Relaxed structures from a DFT study of the bcc Mo(110) / 29 O atoms per nm² / hcp Ru(0001) junction

They can include metastable forms and reference structures, such as a clean host or a free molecule. Learned potentials proposed many of the starting structures, and made any amorphous part.

One of the parted halves (Mo14O14Ru76), relaxed in r2SCAN with the first 30 atoms held:
104
Lattice="8.1495 0 0 1.4341 11.8579 0 0 0 39" pbc="T T F"
Ru 0.333 1.227 29.099
Ru 3.049 1.227 29.099
Ru 5.766 1.227 29.099
Ru 1.706 3.598 29.099
Ru 4.423 3.598 29.099
Ru 7.139 3.598 29.099
Ru 3.079 5.97 29.099
Ru 5.796 5.97 29.099
Ru 8.512 5.97 29.099
Ru 1.736 8.342 29.099
Ru 4.453 8.342 29.099
Ru 7.169 8.342 29.099
Ru 3.11 10.713 29.099
Ru 5.826 10.713 29.099
Ru 8.543 10.713 29.099
Ru 1.694 2.02 31.221
Ru 4.41 2.02 31.221
Ru 7.127 2.02 31.221
Ru 3.067 4.392 31.221
Ru 5.783 4.392 31.221
Ru 8.5 4.392 31.221
Ru 1.724 6.763 31.221
Ru 4.44 6.763 31.221
Ru 7.157 6.763 31.221
Ru 3.097 9.135 31.221
Ru 5.814 9.135 31.221
Ru 8.53 9.135 31.221
Ru 1.754 11.507 31.221
Ru 4.471 11.507 31.221
Ru 7.187 11.507 31.221
O 1.693 2.009 19.293
O 4.424 2.005 19.289
O 7.129 2 19.28
O 3.071 4.401 19.29
O 5.783 4.396 19.287
O 8.505 4.4 19.295
O 1.682 6.823 19.314
O 4.447 6.772 19.279
O 7.182 6.809 19.305
O 3.044 9.103 19.327
O 5.867 9.109 19.311
O 1.719 11.445 19.318
O 7.225 11.423 19.308
O 4.484 11.484 19.299
Mo 0.341 1.215 20.513
Mo 3.058 1.215 20.525
Mo 5.767 1.194 20.508
Mo 1.712 3.595 20.525
Mo 4.425 3.589 20.522
Mo 7.142 3.581 20.516
Mo 3.076 5.976 20.506
Mo 5.812 5.964 20.502
Mo 8.483 5.963 20.533
Mo 4.467 8.352 20.509
Mo 5.822 10.672 20.535
Mo 8.552 10.671 20.55
Ru 7.189 8.338 20.599
Mo 1.708 8.351 20.554
Mo 3.12 10.706 20.55
Ru 1.696 2.018 22.719
Ru 4.415 2.02 22.716
Ru 7.127 2.013 22.704
Ru 3.071 4.394 22.712
Ru 5.786 4.394 22.714
Ru 8.497 4.387 22.72
Ru 1.733 6.771 22.714
Ru 4.447 6.766 22.686
Ru 7.162 6.769 22.706
Ru 3.096 9.124 22.711
Ru 5.825 9.129 22.704
Ru 8.524 9.127 22.725
Ru 1.751 11.501 22.714
Ru 4.476 11.502 22.725
Ru 7.2 11.499 22.719
Ru 0.331 1.227 24.871
Ru 3.052 1.23 24.869
Ru 5.767 1.227 24.877
Ru 1.708 3.596 24.869
Ru 4.424 3.6 24.871
Ru 7.136 3.595 24.872
Ru 3.082 5.968 24.882
Ru 5.8 5.974 24.874
Ru 8.506 5.974 24.858
Ru 1.732 8.346 24.88
Ru 4.46 8.338 24.873
Ru 7.171 8.339 24.927
Ru 3.109 10.709 24.865
Ru 5.828 10.699 24.86
Ru 8.545 10.702 24.88
Ru 1.694 2.02 26.981
Ru 4.409 2.02 26.983
Ru 7.126 2.02 26.98
Ru 3.065 4.39 26.983
Ru 5.785 4.392 26.982
Ru 8.498 4.392 26.978
Ru 1.725 6.76 26.987
Ru 4.437 6.76 26.984
Ru 7.155 6.758 26.99
Ru 3.099 9.135 26.983
Ru 5.809 9.135 26.991
Ru 8.531 9.133 26.996
Ru 1.755 11.506 26.982
Ru 4.471 11.505 26.978
Ru 7.185 11.51 26.986

One of the parted halves (Mo70O15), relaxed in r2SCAN with the first 28 atoms held:
85
Lattice="8.1495 0 0 1.4341 11.8579 0 0 0 39" pbc="T T F"
Mo 1.506 0.423 6.5
Mo 4.519 1.27 6.5
Mo 7.532 2.117 6.5
Mo 2.396 2.964 6.5
Mo 5.409 3.811 6.5
Mo 8.422 4.658 6.5
Mo 3.285 5.505 6.5
Mo 6.298 6.352 6.5
Mo 1.162 7.199 6.5
Mo 4.175 8.046 6.5
Mo 7.188 8.893 6.5
Mo 2.051 9.74 6.5
Mo 5.064 10.587 6.5
Mo 8.077 11.434 6.5
Mo 0 0 8.745
Mo 3.013 0.847 8.745
Mo 6.026 1.694 8.745
Mo 0.889 2.541 8.745
Mo 3.902 3.388 8.745
Mo 6.915 4.235 8.745
Mo 1.779 5.082 8.745
Mo 4.792 5.929 8.745
Mo 7.805 6.776 8.745
Mo 2.668 7.623 8.745
Mo 5.681 8.47 8.745
Mo 8.694 9.317 8.745
Mo 3.558 10.164 8.745
Mo 6.571 11.011 8.745
Mo 1.504 0.426 10.972
Mo 4.517 1.271 11
Mo 7.53 2.12 11.003
Mo 2.399 2.953 10.996
Mo 5.408 3.81 10.998
Mo 8.434 4.652 10.97
Mo 3.302 5.494 11.006
Mo 6.309 6.332 10.99
Mo 1.192 7.194 10.979
Mo 4.171 8.031 11.002
Mo 7.175 8.889 10.977
Mo 2.056 9.745 10.972
Mo 5.061 10.608 10.972
Mo 8.077 11.446 10.991
Mo 0.912 2.492 13.232
Mo 1.756 5.084 13.202
Mo 7.768 6.735 13.207
Mo 2.643 7.619 13.25
Mo 5.659 8.519 13.173
Mo 8.686 9.279 13.169
Mo 3.591 10.154 13.207
Mo 6.609 10.969 13.247
Mo 3.043 0.814 13.281
Mo 6.034 1.652 13.305
Mo 3.903 3.376 13.253
Mo 6.948 4.163 13.259
Mo 4.825 5.904 13.308
Mo 1.473 11.817 13.265
O 6.158 7.085 14.589
Mo 8.432 4.765 15.291
Mo 7.455 8.573 15.341
Mo 3.205 5.569 15.424
Mo 2.204 9.487 15.35
Mo 1.578 0.294 15.548
Mo 4.533 1.098 15.529
Mo 7.631 1.997 15.483
Mo 2.352 2.947 15.469
Mo 5.454 3.802 15.497
Mo 5.258 10.392 15.476
Mo 8.18 11.233 15.499
O 2.619 7.48 15.609
O 8.031 6.632 16.287
O 3.679 4.045 16.53
O 8.659 9.547 16.547
O 8.049 0.47 16.686
O 2.87 1.409 16.666
Mo 6.299 6.04 16.721
O 5.724 8.813 16.726
O 3.518 10.493 16.676
O 6.516 11.452 16.689
O 5.902 2.31 16.866
O 4.443 6.476 16.93
O 0.567 3.373 17.007
Mo 3.836 8.363 16.989
Mo 6.972 3.814 17.562
O 6.536 5.356 18.524
O 3.164 8.451 18.517

One of the parted halves (Mo14O13Ru76), relaxed in r2SCAN with the first 30 atoms held:
103
Lattice="8.1495 0 0 1.4341 11.8579 0 0 0 39" pbc="T T F"
Ru 0.333 1.227 29.099
Ru 3.049 1.227 29.099
Ru 5.766 1.227 29.099
Ru 1.706 3.598 29.099
Ru 4.423 3.598 29.099
Ru 7.139 3.598 29.099
Ru 3.079 5.97 29.099
Ru 5.796 5.97 29.099
Ru 8.512 5.97 29.099
Ru 1.736 8.342 29.099
Ru 4.453 8.342 29.099
Ru 7.169 8.342 29.099
Ru 3.11 10.713 29.099
Ru 5.826 10.713 29.099
Ru 8.543 10.713 29.099
Ru 1.694 2.02 31.221
Ru 4.41 2.02 31.221
Ru 7.127 2.02 31.221
Ru 3.067 4.392 31.221
Ru 5.783 4.392 31.221
Ru 8.5 4.392 31.221
Ru 1.724 6.763 31.221
Ru 4.44 6.763 31.221
Ru 7.157 6.763 31.221
Ru 3.097 9.135 31.221
Ru 5.814 9.135 31.221
Ru 8.53 9.135 31.221
Ru 1.754 11.507 31.221
Ru 4.471 11.507 31.221
Ru 7.187 11.507 31.221
O 1.698 2.02 19.284
O 4.431 2.052 19.301
O 7.095 2.062 19.305
O 3.115 4.383 19.309
O 8.453 4.389 19.31
O 1.719 6.764 19.281
O 4.515 6.769 19.334
O 7.103 6.76 19.335
O 3.172 9.097 19.319
O 8.48 9.107 19.302
O 7.155 11.433 19.307
O 1.75 11.497 19.296
O 4.511 11.459 19.317
Mo 0.33 1.217 20.513
Mo 3.044 1.216 20.505
Mo 5.769 1.191 20.524
Mo 1.708 3.61 20.515
Mo 4.44 3.587 20.542
Mo 7.115 3.602 20.537
Mo 3.089 5.976 20.522
Mo 8.506 5.977 20.529
Mo 1.731 8.35 20.505
Mo 4.491 8.34 20.548
Mo 3.109 10.703 20.546
Mo 5.826 10.669 20.55
Mo 8.554 10.673 20.532
Mo 5.823 5.958 20.591
Ru 7.154 8.349 20.592
Ru 1.692 2.024 22.685
Ru 4.407 2.022 22.694
Ru 7.126 2.03 22.701
Ru 3.072 4.386 22.699
Ru 8.49 4.385 22.701
Ru 1.722 6.772 22.693
Ru 4.436 6.764 22.719
Ru 7.15 6.772 22.707
Ru 3.101 9.124 22.703
Ru 5.821 9.125 22.713
Ru 8.523 9.128 22.702
Ru 1.752 11.505 22.712
Ru 4.476 11.503 22.703
Ru 7.175 11.493 22.715
Ru 5.781 4.383 22.774
Ru 0.333 1.228 24.873
Ru 3.048 1.229 24.875
Ru 5.765 1.226 24.872
Ru 1.706 3.593 24.877
Ru 4.414 3.594 24.886
Ru 7.144 3.593 24.882
Ru 3.078 5.966 24.877
Ru 5.803 5.977 24.874
Ru 8.51 5.97 24.869
Ru 1.731 8.343 24.87
Ru 4.459 8.349 24.884
Ru 7.169 8.342 24.928
Ru 3.111 10.711 24.863
Ru 5.821 10.701 24.881
Ru 8.544 10.699 24.857
Ru 1.692 2.019 26.98
Ru 4.408 2.018 26.981
Ru 7.127 2.018 26.983
Ru 3.064 4.391 26.987
Ru 5.783 4.391 26.99
Ru 8.498 4.392 26.985
Ru 1.725 6.762 26.981
Ru 4.435 6.762 26.989
Ru 7.159 6.76 26.991
Ru 3.093 9.136 26.984
Ru 5.812 9.135 26.994
Ru 8.535 9.136 26.99
Ru 1.752 11.505 26.977
Ru 4.469 11.506 26.982
Ru 7.188 11.51 26.982

One of the parted halves (Mo70O14), relaxed in r2SCAN with the first 28 atoms held:
84
Lattice="8.1495 0 0 1.4341 11.8579 0 0 0 39" pbc="T T F"
Mo 1.506 0.423 6.5
Mo 4.519 1.27 6.5
Mo 7.532 2.117 6.5
Mo 2.396 2.964 6.5
Mo 5.409 3.811 6.5
Mo 8.422 4.658 6.5
Mo 3.285 5.505 6.5
Mo 6.298 6.352 6.5
Mo 1.162 7.199 6.5
Mo 4.175 8.046 6.5
Mo 7.188 8.893 6.5
Mo 2.051 9.74 6.5
Mo 5.064 10.587 6.5
Mo 8.077 11.434 6.5
Mo 0 0 8.745
Mo 3.013 0.847 8.745
Mo 6.026 1.694 8.745
Mo 0.889 2.541 8.745
Mo 3.902 3.388 8.745
Mo 6.915 4.235 8.745
Mo 1.779 5.082 8.745
Mo 4.792 5.929 8.745
Mo 7.805 6.776 8.745
Mo 2.668 7.623 8.745
Mo 5.681 8.47 8.745
Mo 8.694 9.317 8.745
Mo 3.558 10.164 8.745
Mo 6.571 11.011 8.745
Mo 1.482 0.451 10.987
Mo 4.516 1.261 11.006
Mo 7.53 2.1 10.992
Mo 2.404 2.948 11.016
Mo 5.408 3.796 10.992
Mo 8.442 4.643 10.988
Mo 3.306 5.496 10.976
Mo 6.307 6.337 10.988
Mo 1.179 7.189 10.99
Mo 4.168 8.037 10.982
Mo 7.183 8.888 10.99
Mo 2.035 9.74 10.982
Mo 5.05 10.613 10.961
Mo 8.067 11.445 10.999
Mo 3.548 10.228 13.138
Mo 3.883 3.394 13.214
Mo 6.966 4.154 13.212
Mo 1.794 5.092 13.246
Mo 7.809 6.703 13.245
Mo 2.726 7.55 13.241
Mo 5.671 8.552 13.164
Mo 8.714 9.245 13.233
Mo 3.021 0.816 13.306
Mo 6.044 1.68 13.314
Mo 0.903 2.546 13.284
Mo 4.859 5.892 13.253
Mo 6.606 10.985 13.256
Mo 1.445 11.831 13.322
O 6.127 7.107 14.446
O 3.949 8.822 14.555
Mo 5.378 3.899 15.331
Mo 4.436 1.196 15.441
Mo 8.252 4.994 15.441
Mo 7.357 8.48 15.405
Mo 1.992 9.268 15.361
Mo 1.489 0.208 15.504
Mo 2.438 2.981 15.476
Mo 3.244 5.571 15.516
Mo 5.234 10.391 15.496
Mo 8.106 11.213 15.476
Mo 7.466 2.102 15.641
O 2.664 7.418 16.339
O 1.124 1.813 16.516
O 1.732 4.644 16.49
O 7.535 6.561 16.519
O 3.395 10.475 16.466
O 8.575 9.568 16.571
O 6.435 11.477 16.603
O 5.731 8.84 16.73
Mo 5.875 5.662 17.027
O 3.745 2.058 17.278
Mo 4.322 7.632 17.282
O 6.82 1.796 17.567
Mo 5.375 2.879 17.585
O 5.607 4.532 18.494
O 4.204 7.445 18.951

One of the parted halves (Mo14O14Ru76), relaxed in r2SCAN with the first 30 atoms held:
104
Lattice="8.1495 0 0 1.4341 11.8579 0 0 0 39" pbc="T T F"
Ru 0.333 1.227 29.099
Ru 3.049 1.227 29.099
Ru 5.766 1.227 29.099
Ru 1.706 3.598 29.099
Ru 4.423 3.598 29.099
Ru 7.139 3.598 29.099
Ru 3.079 5.97 29.099
Ru 5.796 5.97 29.099
Ru 8.512 5.97 29.099
Ru 1.736 8.342 29.099
Ru 4.453 8.342 29.099
Ru 7.169 8.342 29.099
Ru 3.11 10.713 29.099
Ru 5.826 10.713 29.099
Ru 8.543 10.713 29.099
Ru 1.694 2.02 31.221
Ru 4.41 2.02 31.221
Ru 7.127 2.02 31.221
Ru 3.067 4.392 31.221
Ru 5.783 4.392 31.221
Ru 8.5 4.392 31.221
Ru 1.724 6.763 31.221
Ru 4.44 6.763 31.221
Ru 7.157 6.763 31.221
Ru 3.097 9.135 31.221
Ru 5.814 9.135 31.221
Ru 8.53 9.135 31.221
Ru 1.754 11.507 31.221
Ru 4.471 11.507 31.221
Ru 7.187 11.507 31.221
O 1.693 2.009 19.293
O 4.424 2.005 19.289
O 7.129 2 19.28
O 3.071 4.401 19.29
O 5.783 4.396 19.287
O 8.505 4.4 19.295
O 1.682 6.823 19.314
O 4.447 6.772 19.279
O 7.182 6.809 19.305
O 3.044 9.103 19.327
O 5.867 9.109 19.311
O 1.719 11.445 19.319
O 7.225 11.423 19.308
O 4.484 11.484 19.299
Mo 0.341 1.215 20.513
Mo 3.058 1.215 20.525
Mo 5.768 1.194 20.508
Mo 1.712 3.595 20.525
Mo 4.426 3.589 20.522
Mo 7.142 3.581 20.516
Mo 3.076 5.976 20.506
Mo 5.812 5.964 20.502
Mo 8.483 5.963 20.533
Mo 4.467 8.352 20.509
Mo 5.822 10.672 20.535
Mo 8.552 10.67 20.55
Ru 7.189 8.338 20.599
Mo 1.708 8.351 20.554
Mo 3.121 10.705 20.55
Ru 1.696 2.018 22.719
Ru 4.415 2.02 22.716
Ru 7.127 2.013 22.704
Ru 3.071 4.394 22.712
Ru 5.786 4.394 22.714
Ru 8.497 4.387 22.72
Ru 1.733 6.771 22.714
Ru 4.447 6.766 22.686
Ru 7.162 6.769 22.706
Ru 3.096 9.124 22.711
Ru 5.825 9.129 22.704
Ru 8.524 9.127 22.725
Ru 1.751 11.501 22.714
Ru 4.476 11.502 22.725
Ru 7.2 11.499 22.719
Ru 0.331 1.227 24.871
Ru 3.052 1.23 24.869
Ru 5.767 1.227 24.877
Ru 1.708 3.596 24.869
Ru 4.424 3.6 24.871
Ru 7.137 3.594 24.872
Ru 3.082 5.968 24.882
Ru 5.8 5.974 24.873
Ru 8.506 5.974 24.859
Ru 1.732 8.346 24.88
Ru 4.46 8.338 24.873
Ru 7.171 8.339 24.927
Ru 3.109 10.709 24.865
Ru 5.828 10.699 24.859
Ru 8.546 10.702 24.88
Ru 1.694 2.02 26.981
Ru 4.409 2.02 26.983
Ru 7.126 2.02 26.98
Ru 3.065 4.39 26.983
Ru 5.785 4.392 26.982
Ru 8.498 4.392 26.978
Ru 1.725 6.76 26.987
Ru 4.437 6.76 26.984
Ru 7.155 6.757 26.99
Ru 3.099 9.135 26.983
Ru 5.809 9.135 26.991
Ru 8.531 9.133 26.996
Ru 1.755 11.506 26.982
Ru 4.471 11.505 26.978
Ru 7.185 11.51 26.986

One of the parted halves (Mo70O16), relaxed in r2SCAN with the first 28 atoms held:
86
Lattice="8.1495 0 0 1.4341 11.8579 0 0 0 39" pbc="T T F"
Mo 1.506 0.423 6.5
Mo 4.519 1.27 6.5
Mo 7.532 2.117 6.5
Mo 2.396 2.964 6.5
Mo 5.409 3.811 6.5
Mo 8.422 4.658 6.5
Mo 3.285 5.505 6.5
Mo 6.298 6.352 6.5
Mo 1.162 7.199 6.5
Mo 4.175 8.046 6.5
Mo 7.188 8.893 6.5
Mo 2.051 9.74 6.5
Mo 5.064 10.587 6.5
Mo 8.077 11.434 6.5
Mo 0 0 8.745
Mo 3.013 0.847 8.745
Mo 6.026 1.694 8.745
Mo 0.889 2.541 8.745
Mo 3.902 3.388 8.745
Mo 6.915 4.235 8.745
Mo 1.779 5.082 8.745
Mo 4.792 5.929 8.745
Mo 7.805 6.776 8.745
Mo 2.668 7.623 8.745
Mo 5.681 8.47 8.745
Mo 8.694 9.317 8.745
Mo 3.558 10.164 8.745
Mo 6.571 11.011 8.745
Mo 1.497 0.441 10.971
Mo 4.514 1.271 11.003
Mo 7.526 2.111 10.999
Mo 2.398 2.958 11.007
Mo 5.415 3.802 11.002
Mo 8.444 4.642 10.974
Mo 3.312 5.489 10.991
Mo 6.313 6.34 11.007
Mo 1.177 7.186 10.98
Mo 4.166 8.045 10.995
Mo 7.178 8.881 10.989
Mo 2.043 9.737 10.982
Mo 5.061 10.601 10.962
Mo 8.081 11.438 10.984
Mo 6.942 4.16 13.241
Mo 1.778 5.117 13.206
Mo 7.775 6.703 13.247
Mo 2.691 7.556 13.244
Mo 5.649 8.517 13.196
Mo 8.685 9.234 13.201
Mo 3.55 10.241 13.182
Mo 6.599 10.977 13.237
Mo 3.043 0.803 13.254
Mo 6.051 1.642 13.276
Mo 0.931 2.508 13.279
Mo 3.905 3.394 13.284
Mo 4.855 5.879 13.252
Mo 1.463 11.809 13.277
O 6.121 7.075 14.56
O 3.949 8.818 14.604
Mo 2.4 2.949 15.417
Mo 5.45 3.843 15.39
Mo 7.399 8.531 15.414
Mo 1.993 9.296 15.399
Mo 1.487 0.287 15.541
Mo 4.543 1.186 15.512
Mo 7.524 2.056 15.481
Mo 8.377 4.682 15.491
Mo 3.193 5.661 15.519
Mo 5.333 10.353 15.476
Mo 8.115 11.183 15.483
O 7.889 6.551 16.293
O 2.369 7.479 16.285
O 1.955 4.563 16.532
O 7.969 0.479 16.647
O 2.8 1.42 16.603
O 8.582 9.557 16.63
O 3.483 10.391 16.598
Mo 6.186 5.89 16.744
O 6.426 11.469 16.673
O 5.857 2.311 16.834
O 5.699 8.815 16.776
O 4.403 6.539 16.937
Mo 3.793 8.456 17.213
Mo 7.087 3.486 17.845
O 6.407 5.173 18.443
O 8.469 2.998 18.659
O 3.384 8.562 18.819

One of the parted halves (Mo14O12Ru76), relaxed in r2SCAN with the first 30 atoms held:
102
Lattice="8.1495 0 0 1.4341 11.8579 0 0 0 39" pbc="T T F"
Ru 0.333 1.227 29.099
Ru 3.049 1.227 29.099
Ru 5.766 1.227 29.099
Ru 1.706 3.598 29.099
Ru 4.423 3.598 29.099
Ru 7.139 3.598 29.099
Ru 3.079 5.97 29.099
Ru 5.796 5.97 29.099
Ru 8.512 5.97 29.099
Ru 1.736 8.342 29.099
Ru 4.453 8.342 29.099
Ru 7.169 8.342 29.099
Ru 3.11 10.713 29.099
Ru 5.826 10.713 29.099
Ru 8.543 10.713 29.099
Ru 1.694 2.02 31.221
Ru 4.41 2.02 31.221
Ru 7.127 2.02 31.221
Ru 3.067 4.392 31.221
Ru 5.783 4.392 31.221
Ru 8.5 4.392 31.221
Ru 1.724 6.763 31.221
Ru 4.44 6.763 31.221
Ru 7.157 6.763 31.221
Ru 3.097 9.135 31.221
Ru 5.814 9.135 31.221
Ru 8.53 9.135 31.221
Ru 1.754 11.507 31.221
Ru 4.471 11.507 31.221
Ru 7.187 11.507 31.221
O 4.37 1.984 19.304
O 7.163 1.981 19.302
O 3.04 4.379 19.302
O 5.781 4.406 19.276
O 8.534 4.372 19.298
O 1.695 6.831 19.293
O 4.462 6.831 19.301
O 7.162 6.887 19.325
O 7.187 11.387 19.321
O 1.729 11.485 19.349
O 4.494 11.486 19.347
O 3.094 9.11 19.352
Mo 3.029 1.224 20.549
Mo 5.764 1.202 20.502
Mo 1.708 3.587 20.54
Mo 4.427 3.594 20.522
Mo 7.136 3.593 20.516
Mo 3.084 5.984 20.494
Mo 5.818 5.976 20.509
Mo 8.488 5.98 20.502
Mo 0.349 1.221 20.551
Mo 1.705 8.357 20.551
Mo 4.479 8.36 20.56
Mo 5.828 10.649 20.561
Mo 8.541 10.648 20.563
Mo 3.11 10.704 20.587
Ru 7.166 8.362 20.658
Ru 4.4 2.015 22.69
Ru 7.128 2.016 22.69
Ru 3.059 4.394 22.69
Ru 5.783 4.4 22.708
Ru 8.499 4.389 22.696
Ru 1.723 6.772 22.68
Ru 4.437 6.774 22.691
Ru 7.155 6.78 22.71
Ru 3.091 9.115 22.715
Ru 5.816 9.137 22.735
Ru 8.52 9.135 22.736
Ru 1.741 11.515 22.713
Ru 4.478 11.516 22.712
Ru 7.184 11.501 22.691
Ru 1.69 2.025 22.765
Ru 0.326 1.233 24.88
Ru 3.052 1.234 24.88
Ru 5.763 1.226 24.882
Ru 1.705 3.605 24.879
Ru 4.417 3.599 24.862
Ru 7.136 3.596 24.859
Ru 3.075 5.972 24.885
Ru 5.797 5.978 24.86
Ru 8.509 5.975 24.862
Ru 1.726 8.341 24.886
Ru 4.458 8.342 24.885
Ru 7.167 8.344 24.931
Ru 3.108 10.713 24.858
Ru 5.825 10.706 24.877
Ru 8.539 10.706 24.878
Ru 1.691 2.022 26.992
Ru 4.409 2.023 26.983
Ru 7.124 2.023 26.983
Ru 3.067 4.392 26.984
Ru 5.782 4.394 26.974
Ru 8.494 4.395 26.979
Ru 1.723 6.762 26.985
Ru 4.437 6.761 26.985
Ru 7.154 6.757 26.993
Ru 3.095 9.137 26.985
Ru 5.808 9.136 27.001
Ru 8.532 9.136 26.999
Ru 1.752 11.508 26.981
Ru 4.468 11.508 26.982
Ru 7.185 11.513 26.987

One of the parted halves (Mo70O15), relaxed in r2SCAN with the first 28 atoms held:
85
Lattice="8.1495 0 0 1.4341 11.8579 0 0 0 39" pbc="T T F"
Mo 1.506 0.423 6.5
Mo 4.519 1.27 6.5
Mo 7.532 2.117 6.5
Mo 2.396 2.964 6.5
Mo 5.409 3.811 6.5
Mo 8.422 4.658 6.5
Mo 3.285 5.505 6.5
Mo 6.298 6.352 6.5
Mo 1.162 7.199 6.5
Mo 4.175 8.046 6.5
Mo 7.188 8.893 6.5
Mo 2.051 9.74 6.5
Mo 5.064 10.587 6.5
Mo 8.077 11.434 6.5
Mo 0 0 8.745
Mo 3.013 0.847 8.745
Mo 6.026 1.694 8.745
Mo 0.889 2.541 8.745
Mo 3.902 3.388 8.745
Mo 6.915 4.235 8.745
Mo 1.779 5.082 8.745
Mo 4.792 5.929 8.745
Mo 7.805 6.776 8.745
Mo 2.668 7.623 8.745
Mo 5.681 8.47 8.745
Mo 8.694 9.317 8.745
Mo 3.558 10.164 8.745
Mo 6.571 11.011 8.745
Mo 1.497 0.436 10.984
Mo 4.512 1.266 10.996
Mo 7.533 2.105 10.99
Mo 2.408 2.953 11.008
Mo 5.412 3.799 10.997
Mo 8.439 4.64 10.963
Mo 3.307 5.492 10.99
Mo 6.307 6.347 10.993
Mo 1.174 7.195 10.989
Mo 4.168 8.052 10.997
Mo 7.179 8.894 10.999
Mo 2.044 9.733 10.985
Mo 5.054 10.603 10.969
Mo 8.078 11.435 10.993
Mo 0.925 2.508 13.237
Mo 6.921 4.164 13.206
Mo 1.799 5.117 13.204
Mo 4.879 5.894 13.244
Mo 7.789 6.702 13.222
Mo 5.687 8.528 13.203
Mo 3.544 10.243 13.194
Mo 3.024 0.799 13.282
Mo 6.015 1.662 13.274
Mo 3.893 3.374 13.284
Mo 2.718 7.563 13.251
Mo 8.683 9.238 13.257
Mo 6.581 11.014 13.256
Mo 1.429 11.797 13.261
O 6.143 7.065 14.508
O 3.957 8.848 14.628
Mo 7.547 2.099 15.329
Mo 2.364 2.953 15.441
Mo 5.373 3.918 15.421
Mo 8.417 4.724 15.404
Mo 3.234 5.681 15.421
Mo 1.994 9.261 15.427
Mo 1.397 0.255 15.509
Mo 7.431 8.417 15.459
Mo 5.352 10.344 15.465
Mo 8.095 11.172 15.552
Mo 4.593 1.311 15.665
O 1.978 4.586 16.48
O 2.782 7.422 16.479
O 2.655 1.404 16.568
O 7.858 6.413 16.573
O 8.599 9.505 16.672
O 3.47 10.421 16.665
O 6.41 11.414 16.689
O 4.892 5.424 16.77
O 5.711 8.655 16.775
O 7.811 0.765 16.888
Mo 6.691 5.157 17.309
Mo 3.925 8.657 17.329
O 5.005 1.9 17.692
Mo 6.698 2.362 17.656
O 6.972 3.923 18.711
O 3.702 8.586 18.992

One of the parted halves (Mo14O13Ru76), relaxed in r2SCAN with the first 30 atoms held:
103
Lattice="8.1495 0 0 1.4341 11.8579 0 0 0 39" pbc="T T F"
Ru 0.333 1.227 29.099
Ru 3.049 1.227 29.099
Ru 5.766 1.227 29.099
Ru 1.706 3.598 29.099
Ru 4.423 3.598 29.099
Ru 7.139 3.598 29.099
Ru 3.079 5.97 29.099
Ru 5.796 5.97 29.099
Ru 8.512 5.97 29.099
Ru 1.736 8.342 29.099
Ru 4.453 8.342 29.099
Ru 7.169 8.342 29.099
Ru 3.11 10.713 29.099
Ru 5.826 10.713 29.099
Ru 8.543 10.713 29.099
Ru 1.694 2.02 31.221
Ru 4.41 2.02 31.221
Ru 7.127 2.02 31.221
Ru 3.067 4.392 31.221
Ru 5.783 4.392 31.221
Ru 8.5 4.392 31.221
Ru 1.724 6.763 31.221
Ru 4.44 6.763 31.221
Ru 7.157 6.763 31.221
Ru 3.097 9.135 31.221
Ru 5.814 9.135 31.221
Ru 8.53 9.135 31.221
Ru 1.754 11.507 31.221
Ru 4.471 11.507 31.221
Ru 7.187 11.507 31.221
O 1.711 1.993 19.289
O 4.435 1.989 19.278
O 7.132 1.986 19.274
O 3.081 4.405 19.281
O 5.794 4.401 19.277
O 8.515 4.402 19.28
O 1.705 6.83 19.3
O 4.482 6.825 19.3
O 7.168 6.879 19.326
O 1.726 11.421 19.322
O 4.531 11.42 19.32
O 7.204 11.357 19.325
O 3.11 9.091 19.356
Mo 0.347 1.201 20.511
Mo 3.068 1.2 20.514
Mo 5.782 1.18 20.499
Mo 1.721 3.59 20.516
Mo 4.438 3.579 20.508
Mo 7.152 3.579 20.502
Mo 3.092 5.972 20.494
Mo 5.83 5.966 20.508
Mo 8.502 5.969 20.508
Mo 1.723 8.348 20.561
Mo 4.491 8.343 20.565
Mo 5.838 10.636 20.562
Mo 8.566 10.638 20.565
Mo 3.127 10.696 20.57
Ru 7.179 8.347 20.664
Ru 1.701 2.016 22.706
Ru 4.419 2.015 22.695
Ru 7.132 2.012 22.695
Ru 3.076 4.394 22.698
Ru 5.792 4.388 22.705
Ru 8.503 4.389 22.704
Ru 1.733 6.77 22.69
Ru 4.447 6.768 22.692
Ru 7.165 6.772 22.711
Ru 3.104 9.118 22.716
Ru 5.826 9.13 22.745
Ru 8.531 9.128 22.745
Ru 1.754 11.501 22.717
Ru 4.487 11.498 22.719
Ru 7.194 11.493 22.714
Ru 0.335 1.231 24.867
Ru 3.056 1.232 24.867
Ru 5.771 1.229 24.877
Ru 1.713 3.596 24.865
Ru 4.425 3.597 24.869
Ru 7.142 3.594 24.866
Ru 3.083 5.966 24.885
Ru 5.804 5.971 24.862
Ru 8.515 5.971 24.861
Ru 1.735 8.337 24.886
Ru 4.463 8.337 24.886
Ru 7.174 8.337 24.935
Ru 3.115 10.713 24.864
Ru 5.831 10.703 24.873
Ru 8.548 10.703 24.873
Ru 1.695 2.02 26.98
Ru 4.41 2.02 26.98
Ru 7.129 2.021 26.98
Ru 3.068 4.388 26.983
Ru 5.786 4.391 26.977
Ru 8.499 4.39 26.977
Ru 1.727 6.759 26.986
Ru 4.439 6.758 26.986
Ru 7.158 6.755 26.994
Ru 3.098 9.136 26.984
Ru 5.811 9.135 26.999
Ru 8.535 9.134 26.999
Ru 1.757 11.508 26.979
Ru 4.472 11.507 26.98
Ru 7.189 11.511 26.987
